Relaxed structures from a DFT study of these cases:
- the reaction Hf(C2H5)* + 3 F* → Hf vacancy + HfF3(C2H5)(g) at a top Hf atom (originally bonded to 5 F and 1 O) on amorphous HfO2 with 6.7 F per nm²
- the reaction Hf* + F* + C2H6(g) → Hf(C2H5)* + HF(g) at a top Hf atom (originally bonded to 5 F and 1 O) on amorphous HfO2 with 6.7 F per nm²
- the reaction Hf* + 4 F* → Hf vacancy + HfF4(g) at a top Hf atom (originally bonded to 5 F and 1 O) on amorphous HfO2 with 6.7 F per nm²
- the reaction Hf* + 4 F* + C2H6(g) → Hf vacancy + HfF3(C2H5)(g) + HF(g) at a top Hf atom (originally bonded to 5 F and 1 O) on amorphous HfO2 with 6.7 F per nm²
- a top Hf atom (originally bonded to 5 F and 1 O) carrying 1 C2H5 (the surface has 1 F fewer) on amorphous HfO2 with 6.7 F per nm²
- the reaction Hf* + 4 F* + Zn(C2H5)2(g) → Hf vacancy + HfF3(C2H5)(g) + ZnF(C2H5)(g) at a top Hf atom (originally bonded to 5 F and 1 O) on amorphous HfO2 with 6.7 F per nm²
- the reaction Hf* + F* + Zn(C2H5)2(g) → Hf(C2H5)* + ZnF(C2H5)(g) at a top Hf atom (originally bonded to 5 F and 1 O) on amorphous HfO2 with 6.7 F per nm²

They can include metastable forms and reference structures, such as a clean host or a free molecule. Learned potentials proposed many of the starting structures, and made any amorphous part.

A slab (C2F7H11Hf28O55), relaxed in r2SCAN+rVV10 with the first 49 atoms held:
103
Lattice="11.0452 0 0 -0.3012 10.8186 0 0 0 32.5" pbc="T T F"
H 3.936 6.808 6
O 4.147 7.473 6.655
H 0.503 1.544 7.021
H 2.618 3.776 7.005
O 1.034 0.885 7.479
O 1.971 3.436 7.627
H 6.892 8.544 7.691
O 1.544 9.102 7.869
O 9.528 8.735 8.066
Hf 3.057 7.979 8.209
H 4.377 10.627 8.22
O 2.018 6.307 8.3
O 4.565 9.685 8.312
O 6.901 8.257 8.61
Hf -0.088 9.996 8.559
O 10.165 4.413 8.75
Hf 2.333 1.742 8.914
O 4.261 1.958 8.916
Hf 1.026 4.792 8.981
H 6.879 6.044 8.958
O 9.872 0.572 9.287
O 6.962 5.309 9.578
O 7.571 2.533 9.751
Hf 8.725 8.243 9.782
O 1.72 0.124 9.932
Hf 5.617 9.168 10.042
O 1.548 3.061 10.13
Hf 8.717 4.309 10.109
O 3.958 7.954 10.117
Hf 5.618 2.347 10.356
O 9.403 6.454 10.389
O 10.53 9.066 10.431
O 5.564 0.263 10.567
Hf 8.797 1.012 10.78
O 7.66 9.826 10.836
O 0.983 5.385 10.872
O 5.046 4.194 10.951
O 6.887 7.56 10.973
O 9.74 2.813 11.216
Hf 6.206 5.764 11.69
O 1.466 8.172 11.661
Hf 0.733 10.249 11.7
Hf -0.152 6.857 11.828
Hf 0.517 3.438 11.92
O 7.726 4.499 11.956
O 4.279 2.079 12.061
O 6.846 1.814 12.203
Hf 3.387 7.977 12.179
O 5.192 9.052 12.168
O 9.943 0.185 12.271
O 0.974 1.496 12.354
O 4.18 6.143 12.36
O 10.299 5.04 12.61
O 2.77 10.194 12.583
Hf 5.155 0.319 12.65
Hf 7.388 8.708 12.744
Hf 4.037 3.961 12.813
O 9.404 8.116 12.821
O 2.051 4.094 13.188
O 6.848 6.843 13.396
O 6.7 10.46 13.516
Hf 7.389 3.177 13.609
O 5.775 4.396 13.659
O 0.412 9.893 13.731
O 0.401 6.853 13.933
Hf 10.736 1.063 14.001
O 2.976 8.084 14.23
O 8.8 1.778 14.341
O -0.041 3.144 14.254
O 3.798 2.728 14.543
O 4.445 0.109 14.555
Hf 10.3 5.131 14.595
O 8.316 4.74 14.74
Hf 10.128 8.614 14.773
Hf 2.223 10.104 14.761
O 7.867 8.676 14.918
O 1.538 1.173 15.029
O 6.406 1.908 14.987
Hf 1.918 3.307 15.132
Hf 7.791 0.224 15.186
Hf 7.495 6.605 15.245
O 3.3 5.156 15.383
Hf 1.918 6.845 15.402
O 9.519 10.516 15.363
O 9.484 6.823 15.626
Hf 4.631 1.604 15.911
O 0.843 5.022 15.851
F 5.54 7.184 15.857
O 0.96 8.61 15.864
F 3.358 0.018 16.649
F 6.457 0.155 16.733
Hf 4.676 5.484 16.749
F 5.206 3.493 16.83
F 2.861 2.628 16.869
F 6.806 5.502 16.888
F 3.204 7.079 17.01
C 4.195 5.366 18.882
H 2.034 5.647 18.872
H 2.536 3.961 18.97
H 4.932 4.68 19.323
C 2.779 4.972 19.301
H 4.435 6.369 19.269
H 2.646 4.999 20.387

A slab (C2F7H11Hf28O55), relaxed in r2SCAN+rVV10 with the first 49 atoms held:
103
Lattice="11.0452 0 0 -0.3012 10.8186 0 0 0 32.5" pbc="T T F"
H 3.936 6.808 6
O 4.147 7.473 6.655
H 0.503 1.544 7.021
H 2.618 3.776 7.005
O 1.034 0.885 7.479
O 1.971 3.436 7.627
H 6.892 8.544 7.691
O 1.544 9.102 7.869
O 9.528 8.735 8.066
Hf 3.057 7.979 8.209
H 4.377 10.627 8.22
O 2.018 6.307 8.3
O 4.565 9.685 8.312
O 6.901 8.257 8.61
Hf -0.088 9.996 8.559
O 10.165 4.413 8.75
Hf 2.333 1.742 8.914
O 4.261 1.958 8.916
Hf 1.026 4.792 8.981
H 6.879 6.044 8.958
O 9.872 0.572 9.287
O 6.962 5.309 9.578
O 7.571 2.533 9.751
Hf 8.725 8.243 9.782
O 1.72 0.124 9.932
Hf 5.617 9.168 10.042
O 1.548 3.061 10.13
Hf 8.717 4.309 10.109
O 3.958 7.954 10.117
Hf 5.618 2.347 10.356
O 9.403 6.454 10.389
O 10.53 9.066 10.431
O 5.564 0.263 10.567
Hf 8.797 1.012 10.78
O 7.66 9.826 10.836
O 0.983 5.385 10.872
O 5.046 4.194 10.951
O 6.887 7.56 10.973
O 9.74 2.813 11.216
Hf 6.206 5.764 11.69
O 1.466 8.172 11.661
Hf 0.733 10.249 11.7
Hf -0.152 6.857 11.828
Hf 0.517 3.438 11.92
O 7.726 4.499 11.956
O 4.279 2.079 12.061
O 6.846 1.814 12.203
Hf 3.387 7.977 12.179
O 5.192 9.052 12.168
O 9.954 0.171 12.262
O 4.17 6.129 12.332
O 0.984 1.489 12.353
Hf 5.17 0.313 12.628
O 10.288 5.043 12.597
O 2.768 10.194 12.57
Hf 7.382 8.696 12.749
Hf 4.059 3.983 12.833
O 9.408 8.097 12.794
O 2.067 3.997 13.182
O 6.741 6.885 13.469
O 6.704 10.465 13.493
Hf 7.439 3.173 13.599
O 5.81 4.324 13.585
O 0.429 9.908 13.729
O 0.398 6.867 13.922
Hf 10.745 1.055 13.988
O -0.086 3.138 14.193
O 3.007 8.127 14.248
O 8.82 1.718 14.303
O 4.468 0.048 14.535
Hf 10.255 5.139 14.577
O 8.306 4.686 14.833
Hf 10.136 8.603 14.751
O 7.928 8.741 14.838
Hf 2.224 10.072 14.753
O 3.848 2.791 14.866
O 6.484 1.885 15.003
O 1.531 1.225 15.08
Hf 1.848 3.286 15.086
O 3.352 5.35 15.099
Hf 7.869 0.14 15.162
Hf 7.457 6.614 15.337
Hf 1.915 6.811 15.374
O 9.586 10.514 15.387
O 9.469 6.823 15.591
O 0.816 5.005 15.764
O 1.001 8.636 15.842
Hf 4.822 1.427 15.927
F 5.989 5.233 16.081
F 3.355 0.07 16.667
F 6.474 0.065 16.689
Hf 4.172 4.823 16.873
F 6.799 7.462 16.932
F 2.553 3.509 17.089
F 2.729 6.455 17.238
F 5.032 2.96 17.375
C 4.824 5.725 18.757
H 4.843 6.814 18.818
H 5.842 5.368 18.964
H 2.829 5.541 19.639
H 3.741 4.031 19.668
C 3.83 5.121 19.764
H 4.125 5.301 20.802

A slab (C2F7H11Hf28O55), relaxed in r2SCAN+rVV10 with the first 49 atoms held:
103
Lattice="11.0452 0 0 -0.3012 10.8186 0 0 0 32.5" pbc="T T F"
H 3.936 6.808 6
O 4.147 7.473 6.655
H 0.503 1.544 7.021
H 2.618 3.776 7.005
O 1.034 0.885 7.479
O 1.971 3.436 7.627
H 6.892 8.544 7.691
O 1.544 9.102 7.869
O 9.528 8.735 8.066
Hf 3.057 7.979 8.209
H 4.377 10.627 8.22
O 2.018 6.307 8.3
O 4.565 9.685 8.312
O 6.901 8.257 8.61
Hf -0.088 9.996 8.559
O 10.165 4.413 8.75
Hf 2.333 1.742 8.914
O 4.261 1.958 8.916
Hf 1.026 4.792 8.981
H 6.879 6.044 8.958
O 9.872 0.572 9.287
O 6.962 5.309 9.578
O 7.571 2.533 9.751
Hf 8.725 8.243 9.782
O 1.72 0.124 9.932
Hf 5.617 9.168 10.042
O 1.548 3.061 10.13
Hf 8.717 4.309 10.109
O 3.958 7.954 10.117
Hf 5.618 2.347 10.356
O 9.403 6.454 10.389
O 10.53 9.066 10.431
O 5.564 0.263 10.567
Hf 8.797 1.012 10.78
O 7.66 9.826 10.836
O 0.983 5.385 10.872
O 5.046 4.194 10.951
O 6.887 7.56 10.973
O 9.74 2.813 11.216
Hf 6.206 5.764 11.69
O 1.466 8.172 11.661
Hf 0.733 10.249 11.7
Hf -0.152 6.857 11.828
Hf 0.517 3.438 11.92
O 7.726 4.499 11.956
O 4.279 2.079 12.061
O 6.846 1.814 12.203
Hf 3.387 7.977 12.179
O 5.192 9.052 12.168
O 9.955 0.188 12.267
O 0.978 1.492 12.362
O 4.199 6.139 12.351
Hf 5.157 0.314 12.637
O 10.303 5.046 12.604
O 2.769 10.207 12.567
Hf 7.39 8.693 12.748
O 9.402 8.121 12.825
Hf 4.069 3.983 12.872
O 2.074 3.988 13.154
O 6.835 6.823 13.403
O 6.735 10.463 13.47
Hf 7.446 3.152 13.585
O 5.821 4.351 13.706
O 0.426 9.912 13.737
O 0.381 6.875 13.93
Hf 10.77 1.069 14.008
O -0.05 3.163 14.243
O 2.998 8.131 14.219
O 8.836 1.741 14.331
O 4.486 0.002 14.548
Hf 10.29 5.153 14.589
O 3.86 2.721 14.748
O 8.326 4.714 14.721
Hf 10.133 8.578 14.781
Hf 2.218 10.089 14.76
O 7.821 8.665 14.924
O 6.478 1.842 14.952
O 3.32 5.247 15
O 1.554 1.233 15.092
Hf 1.919 3.358 15.111
Hf 7.849 0.147 15.154
Hf 7.404 6.506 15.25
Hf 1.968 6.811 15.357
O 9.553 10.482 15.362
O 9.416 6.808 15.621
O 0.845 5.055 15.806
O 0.994 8.624 15.838
Hf 4.808 1.446 15.908
F 5.439 6.896 15.914
F 3.366 0.106 16.682
F 6.485 0.081 16.704
Hf 4.537 5.049 16.689
F 6.651 5.089 16.659
F 2.826 3.672 16.99
F 3.041 6.682 17.066
F 5.204 3.082 17.153
C 4.543 5.439 18.856
H 4.821 6.498 18.957
H 5.399 4.858 19.232
H 2.432 5.698 19.307
H 3.039 4.083 19.644
C 3.295 5.144 19.682
H 3.42 5.412 20.736
